Relaxed structures from a DFT study of gaseous InMe(OMe)2; name: dimethoxo(methyl)indium

They can include metastable forms and fragments. An ion may have rearranged or come apart. Learned potentials proposed many of the starting structures.

The neutral form of InMe(OMe)2 (3 C, 9 H, 1 In and 2 O atoms, singlet), relaxed in ωB97X-D3(BJ):
15
pbc="F F F"
In -0.204 -0.787 -0.552
C -0.645 -2.49 -1.722
H -1.534 -2.305 -2.34
H 0.21 -2.727 -2.371
H -0.831 -3.351 -1.064
C -1.131 1.991 0.216
O -1.353 0.831 -0.55
H -1.216 1.804 1.304
H -0.137 2.443 0.034
H -1.89 2.749 -0.048
C 1.748 0.404 1.437
O 1.387 -0.691 0.628
H 0.949 0.698 2.144
H 2.634 0.132 2.038
H 2.014 1.3 0.844

The cation of InMe(OMe)2 (3 C, 9 H, 1 In and 2 O atoms, charge +1, doublet), relaxed in ωB97X-D3(BJ):
15
pbc="F F F"
In 0.007 -0.134 -0.847
C -0.701 -0.02 -2.8
H -1.712 0.409 -2.767
H -0.725 -1.027 -3.238
H -0.032 0.625 -3.386
C -1.489 1.156 1.762
O -1.56 0.972 0.407
H -2.348 0.573 2.185
H -1.784 2.202 1.995
H -0.539 0.837 2.214
C 2.228 -1.149 0.886
O 0.98 -0.452 0.773
H 3.023 -0.659 0.301
H 2.136 -2.2 0.569
H 2.517 -1.131 1.947

The anion of InMe(OMe)2 (3 C, 9 H, 1 In and 2 O atoms, charge -1, doublet), relaxed in ωB97X-D3(BJ):
15
pbc="F F F"
In -0.644 -0.972 0.132
C -0.672 -2.367 -1.569
H -1.691 -2.451 -1.98
H -0.004 -1.965 -2.349
H -0.318 -3.37 -1.277
C -1.111 1.996 -0.091
O -1.575 0.77 -0.548
H -1.272 2.15 1.003
H -0.022 2.147 -0.268
H -1.638 2.833 -0.602
C 1.788 0.255 1.529
O 1.349 -0.385 0.382
H 1.604 -0.326 2.463
H 2.888 0.432 1.484
H 1.319 1.253 1.69
